Relaxed structures from a DFT study of Cu substituting for Co at the coincidence interface of Si-terminated CoSi2(111) with N-terminated WC-type TaN(0001)

They can include metastable forms and reference structures, such as a clean host or a free molecule. Learned potentials proposed many of the starting structures, and made any amorphous part.

A periodic cell (Co34CuN48Si70Ta36), relaxed in r2SCAN with the first 45 atoms held:
189
Lattice="9.3964 3.255 0 -7.5171 6.51 0 -0.7754 0.2275 25.0582" pbc="T T T"
Ta 1.243 6.477 20.294
Ta -1.62 7.061 20.345
Ta -4.402 7.584 20.32
Ta 0.317 9.251 20.282
Ta 0.34 1.654 20.4
Ta -2.516 2.176 20.389
Ta 5.021 3.206 20.403
Ta 2.19 3.766 20.399
Ta -0.641 4.386 20.411
Ta -3.502 4.877 20.402
Ta -6.312 5.417 20.385
Ta 4.037 5.917 20.4
N -1.221 1.073 21.616
N 5.325 4.849 21.649
N 1.466 8.096 21.562
N -2.223 3.815 21.657
N -5.101 4.271 21.656
N -0.349 6.086 21.668
N -5.903 7.038 21.727
N -1.121 8.677 21.718
N 3.455 2.626 21.77
N 0.604 3.313 21.799
N 2.375 5.402 21.755
N -3.159 6.54 21.75
Si 0.085 7.573 22.545
Si -4.241 7.507 22.83
Si 1.646 4.193 22.98
Si -0.588 0.895 23.198
Si -2.207 4.074 23.346
Si 5.314 4.475 23.313
Si 3.679 7.435 23.266
Co -2.213 6.383 23.612
Co -6.064 6.495 23.664
Co 6.92 2.899 23.793
Co 3.489 3.047 23.754
Co 1.75 6.306 23.801
Co -0.223 3.015 23.899
Co -4.011 3.235 24.411
Si -0.274 5.268 24.539
Si -4.089 5.486 24.519
Si 1.522 8.485 24.531
Si -2.158 1.924 24.7
Si 1.625 2.029 24.684
Si 3.479 5.184 24.723
Si -2.314 8.387 24.719
Si -1.391 6.019 0.987
Si 2.333 6.04 1.034
Si -5.219 6.058 0.993
Si 0.402 9.246 1.049
Si 0.465 2.77 1.11
Si 4.198 2.782 1.095
Si 6.051 5.919 1.456
Co -3.303 4.905 1.698
Co 0.448 4.95 1.785
Co 2.315 8.213 1.766
Co -1.417 1.632 1.898
Co 2.342 1.663 1.868
Co 4.145 4.909 1.938
Co -1.471 8.152 1.873
Si 0.469 0.583 2.648
Si -1.406 3.852 2.636
Si -3.331 7.055 2.633
Si 0.447 7.106 2.59
Si 4.163 7.137 2.63
Si 2.275 3.828 2.666
Si 6.064 3.778 2.701
Si -3.316 4.909 4.091
Si 0.431 4.912 4.122
Si 2.321 8.198 4.118
Si -1.463 1.637 4.198
Si 2.303 1.661 4.17
Si 4.162 4.911 4.219
Si -1.465 8.165 4.175
Co -1.444 3.807 4.925
Co -3.354 7.069 4.92
Co 0.454 7.092 4.867
Co 4.203 7.117 4.916
Co 0.427 0.592 4.958
Co 2.28 3.815 4.967
Co 6.035 3.822 4.982
Si -1.437 6.005 5.589
Si 4.163 2.733 5.748
Si -5.234 6.01 5.739
Si 2.315 6.011 5.664
Si 6.056 5.994 5.731
Si 0.422 9.252 5.671
Si 0.424 2.736 5.782
Si 0.446 7.112 7.149
Si -1.449 3.76 7.205
Si 2.307 3.792 7.242
Si -3.399 7.131 7.202
Si 4.161 7.08 7.198
Si 0.402 0.592 7.253
Si 6.021 3.818 7.263
Co -1.47 6.018 7.845
Co 2.341 5.988 7.965
Co 0.406 9.246 7.963
Co 4.138 2.73 8.121
Co -5.275 6.011 8.105
Co 6.038 5.987 8.102
Co 0.426 2.745 8.22
Si -3.325 4.95 8.38
Si 0.418 4.987 8.479
Si -1.474 1.596 8.837
Si -1.483 8.133 8.751
Si 2.235 8.101 8.806
Si 2.315 1.633 8.944
Si 4.14 4.881 8.876
Si -1.474 5.88 10.104
Si 0.335 9.149 10.177
Si 2.24 5.833 10.253
Si 4.159 2.685 10.417
Si 6.041 5.695 10.356
Si -5.471 5.989 10.383
Si 0.439 2.327 10.496
Co 0.35 4.548 10.601
Cu -3.464 4.73 10.627
Co -1.41 7.996 11.06
Co -1.515 1.384 11.189
Co 1.979 7.939 11.157
Co 4.134 4.926 11.326
Co 2.407 1.518 11.496
Si -1.553 3.662 11.617
Si -3.241 6.828 11.624
Si 0.225 6.492 11.695
Si 4.049 7.136 11.668
Si 6.004 3.631 11.975
Si 1.926 3.818 12.188
Si -7.455 6.616 12.274
N 5.288 4.777 13.143
N -1.285 8.751 13.098
N -1.208 1.053 13.165
N 3.228 2.718 13.202
N -2.132 3.81 13.236
N 2.455 5.271 13.237
N -6.051 7.091 13.18
N 1.607 8.252 13.151
N -5.023 4.305 13.285
N -0.28 6.022 13.272
N -3.151 6.479 13.278
N 0.657 3.303 13.361
Ta -2.519 2.157 14.496
Ta 4.935 3.21 14.523
Ta -3.45 4.86 14.529
Ta 4.064 5.909 14.522
Ta 1.287 6.542 14.515
Ta -1.582 7.077 14.512
Ta -4.442 7.589 14.52
Ta 0.281 9.218 14.517
Ta 0.29 1.673 14.588
Ta -0.624 4.375 14.562
Ta -6.249 5.414 14.561
Ta 2.17 3.788 14.699
N -1.281 1.092 16.013
N -2.206 3.787 16.01
N -5.02 4.316 16.013
N 5.306 4.864 16.004
N -0.317 5.985 16.005
N -3.15 6.502 15.996
N -5.974 7.057 16.03
N 1.561 8.143 16.003
N -1.279 8.681 15.996
N 3.428 2.685 16.056
N 0.598 3.263 16.09
N 2.507 5.436 16.05
Ta 1.239 6.512 17.435
Ta -1.587 7.049 17.432
Ta -4.403 7.581 17.45
Ta 0.295 9.226 17.424
Ta 0.29 1.629 17.479
Ta -2.526 2.171 17.454
Ta 4.998 3.25 17.458
Ta 2.178 3.794 17.506
Ta -0.654 4.345 17.476
Ta -3.464 4.872 17.457
Ta -6.277 5.419 17.452
Ta 4.064 5.96 17.466
N 1.552 8.135 18.844
N -1.262 1.104 18.882
N 3.443 2.704 18.904
N 0.607 3.268 18.927
N -2.215 3.807 18.917
N -5.042 4.328 18.909
N 5.313 4.865 18.912
N 2.495 5.41 18.894
N -0.341 5.977 18.87
N -3.156 6.494 18.88
N -5.977 7.043 18.897
N -1.268 8.675 18.864

A periodic cell (Co34CuN48Si70Ta36), relaxed in r2SCAN with the first 45 atoms held:
189
Lattice="9.3964 3.255 0 -7.5171 6.51 0 -0.7754 0.2275 25.0582" pbc="T T T"
Ta 1.243 6.477 20.294
Ta -1.62 7.061 20.345
Ta -4.402 7.584 20.32
Ta 0.317 9.251 20.282
Ta 0.34 1.654 20.4
Ta -2.516 2.176 20.389
Ta 5.021 3.206 20.403
Ta 2.19 3.766 20.399
Ta -0.641 4.386 20.411
Ta -3.502 4.877 20.402
Ta -6.312 5.417 20.385
Ta 4.037 5.917 20.4
N -1.221 1.073 21.616
N 5.325 4.849 21.649
N 1.466 8.096 21.562
N -2.223 3.815 21.657
N -5.101 4.271 21.656
N -0.349 6.086 21.668
N -5.903 7.038 21.727
N -1.121 8.677 21.718
N 3.455 2.626 21.77
N 0.604 3.313 21.799
N 2.375 5.402 21.755
N -3.159 6.54 21.75
Si 0.085 7.573 22.545
Si -4.241 7.507 22.83
Si 1.646 4.193 22.98
Si -0.588 0.895 23.198
Si -2.207 4.074 23.346
Si 5.314 4.475 23.313
Si 3.679 7.435 23.266
Co -2.213 6.383 23.612
Co -6.064 6.495 23.664
Co 6.92 2.899 23.793
Co 3.489 3.047 23.754
Co 1.75 6.306 23.801
Co -0.223 3.015 23.899
Co -4.011 3.235 24.411
Si -0.274 5.268 24.539
Si -4.089 5.486 24.519
Si 1.522 8.485 24.531
Si -2.158 1.924 24.7
Si 1.625 2.029 24.684
Si 3.479 5.184 24.723
Si -2.314 8.387 24.719
Si -1.39 6.024 0.986
Si 2.335 6.045 1.032
Si -5.218 6.064 0.992
Si 0.404 9.25 1.049
Si 0.464 2.775 1.108
Si 4.199 2.787 1.095
Si 6.054 5.926 1.457
Co -3.302 4.913 1.698
Co 0.449 4.955 1.782
Co 2.318 8.218 1.765
Co -1.414 1.635 1.897
Co 2.341 1.67 1.866
Co 4.148 4.915 1.936
Co -1.469 8.16 1.871
Si -1.404 3.857 2.627
Si -3.33 7.065 2.627
Si 0.45 7.114 2.584
Si 4.166 7.142 2.631
Si 0.471 0.588 2.653
Si 2.278 3.835 2.663
Si 6.066 3.787 2.704
Si -3.318 4.92 4.086
Si 0.435 4.922 4.115
Si 2.33 8.206 4.114
Si -1.454 1.637 4.195
Si 2.302 1.674 4.164
Si 4.161 4.924 4.216
Si -1.462 8.184 4.171
Co -1.447 3.809 4.913
Co -3.356 7.087 4.916
Co 0.463 7.111 4.858
Co 4.209 7.127 4.92
Co 0.44 0.591 4.971
Co 2.279 3.827 4.965
Co 6.034 3.84 4.99
Si -1.428 6.018 5.537
Si 4.16 2.754 5.746
Si 2.319 6.024 5.67
Si 6.056 6.007 5.743
Si 0.422 9.267 5.681
Si 0.428 2.74 5.765
Si -5.222 6.014 5.752
Si 0.476 7.144 7.142
Si -1.433 3.779 7.177
Si 2.297 3.813 7.237
Si 4.16 7.089 7.195
Si -3.389 7.162 7.187
Si 0.422 0.583 7.259
Si 6.005 3.842 7.266
Co -1.428 6.055 7.769
Co 2.344 6.004 7.978
Co 0.401 9.278 7.983
Co 4.123 2.751 8.133
Co 0.414 2.748 8.205
Co -5.244 5.994 8.158
Co 6.027 6.015 8.153
Si -3.249 4.991 8.318
Si 0.416 5.007 8.48
Si -1.496 8.146 8.727
Si -1.485 1.624 8.765
Si 2.224 8.115 8.814
Si 2.303 1.641 8.925
Si 4.107 4.884 8.892
Si -1.556 5.912 10.04
Si 0.295 9.122 10.193
Si 2.188 5.856 10.27
Si 4.083 2.687 10.435
Co -3.575 4.817 10.413
Si 5.885 5.816 10.396
Si -5.526 6.04 10.411
Si 0.457 2.389 10.47
Co 0.264 4.581 10.598
Co -1.491 8.014 11.042
Cu -1.585 1.493 11.201
Co 1.959 7.98 11.155
Co 4.032 4.959 11.414
Co 2.365 1.546 11.536
Si -1.788 3.882 11.557
Si -3.314 6.707 11.593
Si 4.099 7.204 11.637
Si 0.155 6.526 11.67
Si 5.879 3.593 11.963
Si 1.864 3.839 12.168
Si -7.453 6.581 12.326
N -1.301 8.749 13.105
N -1.18 1.034 13.171
N 3.231 2.696 13.226
N -2.146 3.817 13.24
N 5.294 4.77 13.151
N 2.468 5.263 13.201
N -6.048 7.084 13.201
N 1.606 8.226 13.17
N -5.028 4.31 13.286
N -0.287 6.031 13.26
N -3.16 6.477 13.275
N 0.656 3.305 13.366
Ta -2.511 2.153 14.494
Ta 4.934 3.208 14.536
Ta -3.455 4.857 14.534
Ta 4.064 5.907 14.515
Ta 1.283 6.533 14.511
Ta -1.589 7.072 14.509
Ta -4.44 7.585 14.527
Ta 0.274 9.211 14.523
Ta 0.292 1.675 14.598
Ta -0.627 4.37 14.556
Ta -6.25 5.404 14.572
Ta 2.176 3.786 14.691
N -1.281 1.088 16.016
N -2.206 3.784 16.009
N -5.021 4.311 16.017
N 5.307 4.864 16.005
N 2.508 5.434 16.046
N -0.319 5.982 16.003
N -3.151 6.499 16.001
N -5.976 7.056 16.038
N 1.557 8.137 16.005
N -1.28 8.677 15.999
N 3.427 2.683 16.059
N 0.6 3.263 16.088
Ta 1.238 6.508 17.433
Ta -1.588 7.047 17.432
Ta 0.294 9.223 17.427
Ta 0.29 1.629 17.482
Ta -2.526 2.169 17.454
Ta 4.998 3.248 17.46
Ta 2.177 3.793 17.505
Ta -0.654 4.343 17.474
Ta -3.464 4.87 17.458
Ta -6.278 5.416 17.456
Ta 4.063 5.957 17.466
Ta -4.404 7.579 17.453
N 1.551 8.133 18.845
N -1.262 1.103 18.883
N 3.443 2.703 18.905
N 0.607 3.268 18.927
N -2.215 3.805 18.918
N -5.042 4.326 18.91
N 5.313 4.865 18.912
N 2.495 5.409 18.893
N -0.341 5.975 18.87
N -3.156 6.492 18.881
N -5.978 7.042 18.899
N -1.268 8.673 18.866

A periodic cell (Co34CuN48Si70Ta36), relaxed in r2SCAN with the first 45 atoms held:
189
Lattice="9.3964 3.255 0 -7.5171 6.51 0 -0.7754 0.2275 25.0582" pbc="T T T"
Ta 1.243 6.477 20.294
Ta -1.62 7.061 20.345
Ta -4.402 7.584 20.32
Ta 0.317 9.251 20.282
Ta 0.34 1.654 20.4
Ta -2.516 2.176 20.389
Ta 5.021 3.206 20.403
Ta 2.19 3.766 20.399
Ta -0.641 4.386 20.411
Ta -3.502 4.877 20.402
Ta -6.312 5.417 20.385
Ta 4.037 5.917 20.4
N -1.221 1.073 21.616
N 5.325 4.849 21.649
N 1.466 8.096 21.562
N -2.223 3.815 21.657
N -5.101 4.271 21.656
N -0.349 6.086 21.668
N -5.903 7.038 21.727
N -1.121 8.677 21.718
N 3.455 2.626 21.77
N 0.604 3.313 21.799
N 2.375 5.402 21.755
N -3.159 6.54 21.75
Si 0.085 7.573 22.545
Si -4.241 7.507 22.83
Si 1.646 4.193 22.98
Si -0.588 0.895 23.198
Si -2.207 4.074 23.346
Si 5.314 4.475 23.313
Si 3.679 7.435 23.266
Co -2.213 6.383 23.612
Co -6.064 6.495 23.664
Co 6.92 2.899 23.793
Co 3.489 3.047 23.754
Co 1.75 6.306 23.801
Co -0.223 3.015 23.899
Co -4.011 3.235 24.411
Si -0.274 5.268 24.539
Si -4.089 5.486 24.519
Si 1.522 8.485 24.531
Si -2.158 1.924 24.7
Si 1.625 2.029 24.684
Si 3.479 5.184 24.723
Si -2.314 8.387 24.719
Si -5.221 6.028 0.987
Si -1.391 5.995 0.979
Si 2.333 6.008 1.028
Si 0.399 9.218 1.045
Si 0.465 2.736 1.108
Si 4.198 2.753 1.089
Si 6.056 5.878 1.447
Co -3.301 4.867 1.683
Co 0.447 4.919 1.774
Co 2.31 8.179 1.753
Co -1.414 1.596 1.895
Co 2.344 1.626 1.856
Co 4.147 4.876 1.924
Co -1.474 8.118 1.865
Si 0.471 0.54 2.633
Si -1.403 3.816 2.612
Si 2.276 3.788 2.64
Si -3.332 7.009 2.623
Si 0.441 7.071 2.578
Si 4.162 7.102 2.596
Si 6.065 3.736 2.689
Si 2.307 1.586 4.148
Si -3.319 4.838 4.073
Si 0.434 4.851 4.104
Si 2.311 8.123 4.094
Si -1.463 1.557 4.186
Si 4.166 4.826 4.193
Si -1.473 8.079 4.158
Co 0.437 0.505 4.936
Co -1.435 3.74 4.896
Co 2.289 3.743 4.926
Co -3.358 6.986 4.915
Co 0.443 7.021 4.859
Co 4.189 7.023 4.87
Co 6.026 3.727 4.966
Si -1.438 5.921 5.6
Si 2.304 5.94 5.637
Si 6.062 5.921 5.647
Si 4.155 2.638 5.729
Si 0.429 2.656 5.717
Si -5.228 5.897 5.707
Si 0.418 9.172 5.652
Si 4.169 6.942 7.144
Si 0.423 7.027 7.134
Si 0.394 0.451 7.19
Si -1.424 3.691 7.169
Si 2.297 3.743 7.157
Si 6.003 3.679 7.232
Si -3.354 6.965 7.173
Co -1.452 5.927 7.884
Co 2.284 5.905 7.949
Co 6.076 5.858 7.953
Co 0.398 9.175 7.958
Co 0.465 2.637 8.135
Co 4.088 2.605 8.146
Co -5.25 5.791 8.078
Si -3.286 4.766 8.451
Si 2.271 1.383 8.569
Si 0.381 4.865 8.568
Si 4.182 4.845 8.697
Si -1.445 8.046 8.748
Si -1.49 1.563 8.78
Si 2.194 8.012 8.787
Cu 2.374 3.279 9.969
Si -1.522 5.8 10.142
Si 2.198 5.84 10.225
Si 0.346 9.22 10.175
Si 0.523 1.894 10.334
Si 5.969 5.823 10.253
Si 4.48 2.508 10.442
Si -5.642 5.971 10.365
Co -3.62 4.907 10.576
Co 0.297 4.223 10.716
Co 4.084 4.783 10.965
Co -1.195 7.938 11.1
Co -1.496 1.506 11.176
Co 1.857 7.876 11.184
Si -1.847 3.782 11.598
Si -3.318 6.878 11.569
Si 4.056 7.059 11.614
Si 0.24 6.28 11.702
Si 6.021 3.713 12.004
Si 2.14 3.824 12.318
Si -7.452 6.601 12.292
N -1.252 8.798 13.116
N -1.203 1.076 13.155
N 5.334 4.804 13.218
N -3.171 6.549 13.234
N -6.065 7.053 13.228
N 1.597 8.252 13.173
N 3.297 2.804 13.28
N 0.703 3.326 13.314
N -2.157 3.835 13.272
N -5.047 4.277 13.251
N 2.457 5.31 13.305
N -0.281 6 13.3
Ta -2.508 2.177 14.522
Ta -3.46 4.891 14.516
Ta 4.073 5.93 14.54
Ta 1.281 6.558 14.538
Ta -1.585 7.099 14.5
Ta -4.45 7.617 14.499
Ta 0.283 9.236 14.529
Ta 0.301 1.696 14.572
Ta 4.945 3.237 14.556
Ta -0.621 4.38 14.563
Ta -6.245 5.422 14.559
Ta 2.172 3.814 14.757
N -1.272 1.107 16.023
N -2.211 3.808 16.013
N -5.016 4.33 16.017
N 5.315 4.878 16.03
N -0.32 5.994 16.009
N -3.152 6.523 15.986
N -5.976 7.07 16.029
N 1.561 8.155 16.014
N -1.274 8.691 16.003
N 3.434 2.7 16.079
N 0.589 3.275 16.1
N 2.508 5.457 16.078
Ta 1.238 6.523 17.445
Ta -1.588 7.058 17.43
Ta -4.402 7.59 17.448
Ta 0.298 9.236 17.43
Ta 0.292 1.637 17.48
Ta -2.523 2.183 17.463
Ta 5.002 3.258 17.47
Ta 2.178 3.802 17.523
Ta -0.656 4.355 17.478
Ta -3.464 4.884 17.453
Ta -6.275 5.428 17.453
Ta 4.067 5.971 17.477
N 1.553 8.142 18.848
N -1.259 1.109 18.885
N 3.444 2.706 18.909
N 0.604 3.272 18.931
N -2.216 3.814 18.919
N -5.04 4.335 18.912
N 5.315 4.871 18.918
N 2.496 5.416 18.9
N -0.343 5.982 18.872
N -3.156 6.5 18.879
N -5.977 7.049 18.897
N -1.267 8.678 18.868

A periodic cell (Co35N48Si70Ta36), relaxed in r2SCAN with the first 45 atoms held:
189
Lattice="9.3964 3.255 0 -7.5171 6.51 0 -0.7754 0.2275 25.0582" pbc="T T T"
Ta 1.243 6.477 20.294
Ta -1.62 7.061 20.345
Ta -4.402 7.584 20.32
Ta 0.317 9.251 20.282
Ta 0.34 1.654 20.4
Ta -2.516 2.176 20.389
Ta 5.021 3.206 20.403
Ta 2.19 3.766 20.399
Ta -0.641 4.386 20.411
Ta -3.502 4.877 20.402
Ta -6.312 5.417 20.385
Ta 4.037 5.917 20.4
N -1.221 1.073 21.616
N 5.325 4.849 21.649
N 1.466 8.096 21.562
N -2.223 3.815 21.657
N -5.101 4.271 21.656
N -0.349 6.086 21.668
N -5.903 7.038 21.727
N -1.121 8.677 21.718
N 3.455 2.626 21.77
N 0.604 3.313 21.799
N 2.375 5.402 21.755
N -3.159 6.54 21.75
Si 0.085 7.573 22.545
Si -4.241 7.507 22.83
Si 1.646 4.193 22.98
Si -0.588 0.895 23.198
Si -2.207 4.074 23.346
Si 5.314 4.475 23.313
Si 3.679 7.435 23.266
Co -2.213 6.383 23.612
Co -6.064 6.495 23.664
Co 6.92 2.899 23.793
Co 3.489 3.047 23.754
Co 1.75 6.306 23.801
Co -0.223 3.015 23.899
Co -4.011 3.235 24.411
Si -0.274 5.268 24.539
Si -4.089 5.486 24.519
Si 1.522 8.485 24.531
Si -2.158 1.924 24.7
Si 1.625 2.029 24.684
Si 3.479 5.184 24.723
Si -2.314 8.387 24.719
Si -5.243 6.024 0.991
Si -1.413 5.994 0.987
Si 2.313 6.002 1.033
Si 0.448 2.735 1.11
Si 4.185 2.748 1.095
Si 0.382 9.214 1.052
Si 6.024 5.875 1.45
Co -3.333 4.864 1.692
Co 0.42 4.917 1.783
Co 2.288 8.169 1.765
Co -1.438 1.598 1.897
Co 2.324 1.621 1.864
Co 4.123 4.869 1.936
Co -1.492 8.114 1.878
Si 0.443 0.533 2.635
Si -1.437 3.816 2.622
Si 2.247 3.787 2.637
Si -3.355 7.003 2.638
Si 0.415 7.061 2.613
Si 4.132 7.088 2.631
Si 6.041 3.734 2.703
Si -3.375 4.833 4.094
Si 0.383 4.845 4.121
Si 2.263 8.108 4.114
Si -1.513 1.557 4.199
Si 2.262 1.572 4.163
Si 4.124 4.821 4.214
Si -1.503 8.066 4.179
Co 0.376 0.491 4.933
Co -1.499 3.743 4.906
Co 2.239 3.734 4.915
Co -3.395 6.98 4.931
Co 0.403 7 4.913
Co 4.131 7.013 4.921
Co 5.989 3.722 4.984
Si 0.362 2.649 5.71
Si 4.108 2.632 5.739
Si -5.281 5.905 5.716
Si -1.495 5.912 5.654
Si 2.256 5.906 5.699
Si 6.011 5.913 5.691
Si 0.373 9.159 5.686
Si 0.322 0.456 7.21
Si -1.509 3.702 7.194
Si 2.22 3.692 7.152
Si 4.095 6.931 7.216
Si -3.457 6.976 7.216
Si 0.363 6.966 7.2
Si 5.954 3.672 7.257
Co -1.558 5.92 7.944
Co -5.351 5.832 8.048
Co 2.218 5.792 8.043
Co 6.022 5.855 7.999
Co 0.337 9.118 7.992
Co 0.395 2.623 8.066
Co 4.013 2.619 8.122
Si -3.41 4.777 8.573
Si 0.261 4.821 8.648
Si 4.159 4.818 8.742
Si 2.188 1.424 8.773
Si -1.529 1.509 8.798
Si 2.171 7.981 8.813
Si -1.562 8.053 8.788
Co 2.219 3.489 9.836
Si -1.554 5.859 10.225
Si 0.268 9.101 10.223
Si 0.25 2.42 10.339
Si 5.992 5.778 10.303
Si -5.49 5.891 10.346
Si 2.142 5.907 10.317
Si 4.208 2.604 10.404
Co -3.508 4.797 10.735
Co 0.284 4.61 10.84
Co 4.045 4.828 10.982
Co -1.504 1.385 11.19
Co 2.005 7.987 11.177
Co -1.51 8.052 11.15
Si -1.694 3.707 11.594
Si -3.421 6.858 11.592
Si 4.08 7.034 11.635
Si 0.182 6.686 11.712
Si 5.95 3.742 11.978
Si 2.199 3.781 12.251
Si -7.379 6.678 12.25
N 1.616 8.275 13.141
N -1.277 8.803 13.112
N -1.178 1.073 13.158
N 5.35 4.806 13.246
N -3.19 6.543 13.249
N -6.03 7.071 13.242
N 3.328 2.791 13.275
N 0.739 3.335 13.255
N -2.125 3.82 13.251
N -5.021 4.284 13.257
N 2.5 5.31 13.275
N -0.246 6.066 13.26
Ta -2.489 2.181 14.514
Ta -0.594 4.402 14.526
Ta -3.436 4.888 14.514
Ta 4.088 5.935 14.539
Ta 1.307 6.548 14.523
Ta -1.581 7.098 14.489
Ta -4.438 7.623 14.514
Ta 0.299 9.237 14.507
Ta 0.316 1.703 14.564
Ta 4.957 3.242 14.565
Ta -6.235 5.43 14.555
Ta 2.186 3.823 14.726
N -1.26 1.109 16.011
N -2.191 3.812 16.001
N -5.004 4.335 16.015
N 5.327 4.882 16.032
N -0.31 5.999 15.997
N -3.144 6.522 15.989
N -5.968 7.074 16.029
N 1.571 8.158 16.002
N -1.263 8.689 15.997
N 3.44 2.706 16.076
N 0.601 3.284 16.078
N 2.518 5.457 16.07
Ta 1.244 6.525 17.437
Ta -1.58 7.06 17.426
Ta -4.396 7.592 17.449
Ta 0.306 9.238 17.422
Ta 0.299 1.642 17.473
Ta -2.513 2.186 17.458
Ta 5.009 3.261 17.47
Ta 2.184 3.805 17.513
Ta -0.646 4.358 17.466
Ta -3.455 4.886 17.45
Ta -6.269 5.431 17.45
Ta 4.074 5.973 17.475
N 1.557 8.143 18.845
N -1.254 1.11 18.882
N 3.447 2.709 18.907
N 0.609 3.275 18.925
N -2.21 3.815 18.916
N -5.036 4.336 18.909
N 5.32 4.873 18.916
N 2.5 5.417 18.896
N -0.338 5.983 18.867
N -3.151 6.5 18.878
N -5.974 7.05 18.895
N -1.261 8.678 18.866

A slab (Co34CuN48Si70Ta36), relaxed in r2SCAN with the first 45 atoms held:
189
Lattice="9.3964 3.255 0 -7.5171 6.51 0 0 0 36.38" pbc="T T F"
Ta 7.834 2.741 13.385
Ta 1.243 6.477 13.397
Ta -1.62 7.061 13.447
Ta -4.402 7.584 13.423
Ta 0.34 1.654 13.502
Ta 5.021 3.206 13.506
Ta 2.19 3.766 13.502
Ta -0.641 4.386 13.514
Ta -3.502 4.877 13.504
Ta 6.88 5.431 13.491
Ta 4.037 5.917 13.502
Ta 3.084 8.672 13.487
N -1.221 1.073 14.719
N 1.466 8.096 14.665
N -2.223 3.815 14.759
N 5.325 4.849 14.752
N -0.349 6.086 14.77
N -5.903 7.038 14.83
N 4.295 7.526 14.759
N -1.121 8.677 14.821
N 3.455 2.626 14.873
N 0.604 3.313 14.901
N 2.375 5.402 14.858
N -3.159 6.54 14.853
Si 0.085 7.573 15.648
Si -4.241 7.507 15.932
Si 1.646 4.193 16.083
Si -0.588 0.895 16.301
Si -2.207 4.074 16.448
Si 5.314 4.475 16.415
Si 3.679 7.435 16.369
Co -2.213 6.383 16.715
Co -6.064 6.495 16.767
Co 6.92 2.899 16.895
Co 3.489 3.047 16.857
Co 1.75 6.306 16.904
Co -0.223 3.015 17.001
Co 5.385 6.49 17.513
Si -0.274 5.268 17.642
Si -4.089 5.486 17.621
Si 1.522 8.485 17.634
Si -2.158 1.924 17.802
Si 5.203 1.877 17.822
Si 1.625 2.029 17.787
Si 3.479 5.184 17.825
N 1.542 0.548 6.513
N 6.242 2.172 6.504
N 3.427 2.716 6.516
N 0.609 3.262 6.521
N -2.211 3.803 6.524
N 8.124 4.349 6.513
N 5.307 4.887 6.523
N 2.492 5.427 6.514
N -0.333 5.969 6.507
N -3.156 6.51 6.512
N 4.364 7.598 6.519
N 1.545 8.142 6.5
Ta 3.112 1.078 7.578
Ta 0.295 1.626 7.587
Ta 7.812 2.709 7.564
Ta 4.995 3.249 7.584
Ta 2.177 3.793 7.588
Ta -0.644 4.336 7.591
Ta -3.465 4.875 7.592
Ta 6.874 5.423 7.594
Ta 4.058 5.961 7.593
Ta 1.237 6.503 7.567
Ta -1.587 7.045 7.571
Ta 3.113 8.674 7.578
N 1.546 0.539 9.144
N 6.243 2.166 9.133
N 3.429 2.708 9.148
N 8.127 4.347 9.145
N 2.493 5.413 9.145
N -0.334 5.957 9.137
N -3.154 6.499 9.143
N 1.551 8.132 9.128
N 0.609 3.253 9.155
N -2.212 3.794 9.157
N 5.308 4.878 9.156
N 4.368 7.585 9.152
Ta 7.815 2.714 10.536
Ta 1.236 6.502 10.54
Ta -1.587 7.046 10.549
Ta 3.113 1.078 10.553
Ta 0.297 1.63 10.57
Ta 4.996 3.251 10.568
Ta 2.177 3.79 10.571
Ta -0.647 4.337 10.576
Ta -3.468 4.873 10.576
Ta 6.873 5.427 10.578
Ta 4.056 5.958 10.577
Ta 3.114 8.674 10.558
N 1.54 0.534 12.001
N -1.255 1.105 11.991
N 6.249 2.165 11.976
N 3.439 2.707 12.006
N 0.612 3.267 12.024
N -2.214 3.808 12.03
N 5.311 4.867 12.024
N 2.49 5.401 11.996
N -0.342 5.971 11.979
N -3.158 6.495 11.992
N 4.35 7.582 12.02
N 1.55 8.13 11.952
Si -2.167 6.247 19.15
Si 7.144 2.964 19.21
Si -5.998 6.283 19.152
Si 1.559 6.264 19.195
Si -0.303 3 19.267
Si 3.429 3.006 19.252
Si 5.278 6.139 19.614
Co -4.082 5.124 19.859
Co 1.534 8.433 19.931
Co 1.577 1.887 20.031
Co 5.278 1.865 20.04
Co -0.324 5.181 19.955
Co 3.377 5.129 20.098
Co 7.214 5.121 20.057
Si -0.297 0.805 20.791
Si 5.303 4.002 20.849
Si -2.175 4.085 20.783
Si 1.506 4.053 20.81
Si -4.096 7.276 20.791
Si -0.328 7.329 20.778
Si 3.387 7.356 20.778
Si 1.551 1.882 22.337
Si 5.306 1.871 22.348
Si -4.091 5.137 22.259
Si -0.331 5.15 22.301
Si 1.545 8.405 22.286
Si 3.416 5.131 22.383
Si 7.183 5.131 22.361
Co -0.332 0.793 23.08
Co 5.3 4.045 23.118
Co -2.219 4.063 23.067
Co 1.532 4.051 23.1
Co -4.091 7.284 23.079
Co -0.316 7.31 23.076
Co 3.427 7.324 23.063
Si -0.347 2.966 23.849
Si -5.975 6.223 23.847
Si -2.202 6.223 23.838
Si 3.415 2.948 23.864
Si 7.189 2.96 23.855
Si 1.551 6.228 23.857
Si 5.303 6.231 23.852
Si -0.334 0.79 25.386
Si -2.22 4.041 25.383
Si 1.539 4.045 25.39
Si 5.307 4.038 25.402
Si -4.091 7.309 25.391
Si -0.319 7.296 25.388
Si 3.429 7.308 25.369
Co -0.333 2.96 26.147
Co -5.97 6.213 26.145
Co -2.207 6.216 26.133
Co 3.419 2.969 26.17
Co 7.185 2.957 26.153
Co 1.564 6.212 26.162
Co 5.296 6.207 26.16
Si 1.54 1.865 26.94
Si 5.308 1.865 26.938
Si -4.082 5.133 26.927
Si -0.335 5.129 26.932
Si 3.429 5.128 26.917
Si 7.192 5.126 26.933
Si 1.549 8.389 26.937
Si -0.335 2.957 28.446
Si 7.188 2.954 28.449
Si -5.969 6.215 28.445
Si -2.21 6.212 28.447
Si 5.332 6.222 28.45
Si 3.42 2.929 28.456
Si 1.529 6.231 28.45
Co 1.554 1.869 29.229
Co 5.285 1.874 29.229
Co -4.082 5.106 29.218
Co -0.315 5.143 29.224
Co 7.18 5.134 29.223
Co 1.544 8.373 29.228
Cu 3.428 5.125 29.416
Si -0.334 0.786 29.872
Si -2.183 4.056 29.87
Si -4.094 7.265 29.876
Si -0.356 7.315 29.877
Si 1.442 3.979 29.966
Si 5.412 3.98 29.965
Si 3.429 7.418 29.963
